Relaxed structures from a DFT study of the reaction S (adatom) + Si (top layer) → S (top layer) + Si (adatom) (incorporation of an adatom) on clean Si(001)-2×1, strained by −1.5% in its plane

They can include metastable forms and reference structures, such as a clean host or a free molecule. Learned potentials proposed many of the starting structures, and made any amorphous part.

A slab (H32SSi112), relaxed in r2SCAN+rVV10 with the first 64 atoms held:
145
Lattice="15.1441 0 0 0 15.1441 0 0 0 25" pbc="T T F"
H 1.893 0.771 6
H 5.679 0.771 6
H 9.465 0.771 6
H 13.251 0.771 6
H 1.893 3.015 6
H 5.679 3.015 6
H 9.465 3.015 6
H 13.251 3.015 6
H 1.893 4.557 6
H 5.679 4.557 6
H 9.465 4.557 6
H 13.251 4.557 6
H 1.893 6.801 6
H 5.679 6.801 6
H 9.465 6.801 6
H 13.251 6.801 6
H 1.893 8.343 6
H 5.679 8.343 6
H 9.465 8.343 6
H 13.251 8.343 6
H 1.893 10.587 6
H 5.679 10.587 6
H 9.465 10.587 6
H 13.251 10.587 6
H 1.893 12.129 6
H 5.679 12.129 6
H 9.465 12.129 6
H 13.251 12.129 6
H 1.893 14.373 6
H 5.679 14.373 6
H 9.465 14.373 6
H 13.251 14.373 6
Si 1.893 1.893 6.98
Si 5.679 1.893 6.98
Si 9.465 1.893 6.98
Si 13.251 1.893 6.98
Si 1.893 5.679 6.98
Si 5.679 5.679 6.98
Si 9.465 5.679 6.98
Si 13.251 5.679 6.98
Si 1.893 9.465 6.98
Si 5.679 9.465 6.98
Si 9.465 9.465 6.98
Si 13.251 9.465 6.98
Si 1.893 13.251 6.98
Si 5.679 13.251 6.98
Si 9.465 13.251 6.98
Si 13.251 13.251 6.98
Si 0 1.893 8.354
Si 3.786 1.893 8.354
Si 7.572 1.893 8.354
Si 11.358 1.893 8.354
Si 0 5.679 8.354
Si 3.786 5.679 8.354
Si 7.572 5.679 8.354
Si 11.358 5.679 8.354
Si 0 9.465 8.354
Si 3.786 9.465 8.354
Si 7.572 9.465 8.354
Si 11.358 9.465 8.354
Si 0 13.251 8.354
Si 3.786 13.251 8.354
Si 7.572 13.251 8.354
Si 11.358 13.251 8.354
Si 7.543 0.001 9.736
Si 11.398 -0.001 9.722
Si 3.812 3.8 9.7
Si 7.546 3.788 9.719
Si 11.401 3.787 9.73
Si 15.108 3.788 9.728
Si 3.813 7.572 9.728
Si 7.524 7.566 9.731
Si 11.394 7.563 9.717
Si 15.1 7.573 9.713
Si 3.851 11.361 9.734
Si 7.547 11.358 9.735
Si 11.386 11.363 9.75
Si 15.11 11.356 9.736
Si 3.811 15.136 9.721
Si 15.106 15.142 9.713
Si 1.879 0.001 11.005
Si 1.902 3.787 11
Si 9.471 3.758 11.018
Si 9.465 7.537 10.999
Si 1.874 7.577 11.002
Si 1.914 11.36 11.002
Si 9.482 15.111 11.024
Si 5.666 3.831 11.132
Si 9.454 11.372 11.057
Si 13.257 3.788 11.2
Si 5.663 7.585 11.199
Si 13.249 7.576 11.169
Si 5.71 11.381 11.217
Si 13.253 11.353 11.21
Si 5.663 15.119 11.174
Si 13.26 15.13 11.168
Si 1.91 1.897 12.348
Si 1.881 5.681 12.341
Si 9.475 9.424 12.327
Si 1.899 13.251 12.35
Si 9.543 1.867 12.358
Si 9.449 5.64 12.366
Si 1.89 9.468 12.351
Si 9.438 13.26 12.431
Si 5.603 1.927 12.474
Si 13.292 1.874 12.583
Si 5.646 5.691 12.614
Si 13.25 5.699 12.597
Si 13.233 9.443 12.614
Si 5.673 9.469 12.626
Si 13.25 13.256 12.613
Si 5.719 13.272 12.668
Si 7.598 1.967 13.65
Si 7.716 9.515 13.821
Si 11.344 1.701 13.891
Si 0.115 1.773 13.883
Si 3.715 2.016 13.885
Si 3.664 5.572 13.892
Si 7.661 5.648 13.867
Si 0.088 5.798 13.886
Si 11.255 5.81 13.88
Si 11.23 9.312 13.886
Si 0.085 9.352 13.886
Si 3.682 9.588 13.903
Si 3.698 13.142 13.886
Si 0.099 13.375 13.886
Si 11.278 13.376 13.91
Si 7.692 13.288 14.011
Si 2.826 0.01 14.623
Si 10.538 3.739 14.563
Si 0.986 3.788 14.616
Si 2.784 7.583 14.637
Si 0.972 11.363 14.625
Si 10.402 11.352 14.604
S 8.124 7.567 15
Si 8.485 0.16 15.118
Si 8.262 3.719 15.167
Si 8.2 11.317 15.289
Si 0.608 0.005 15.389
Si 3.204 3.785 15.387
Si 0.568 7.576 15.39
Si 10.54 7.556 15.407
Si 3.187 11.371 15.391
Si 10.858 15.139 15.439
Si 7.038 1.802 15.977
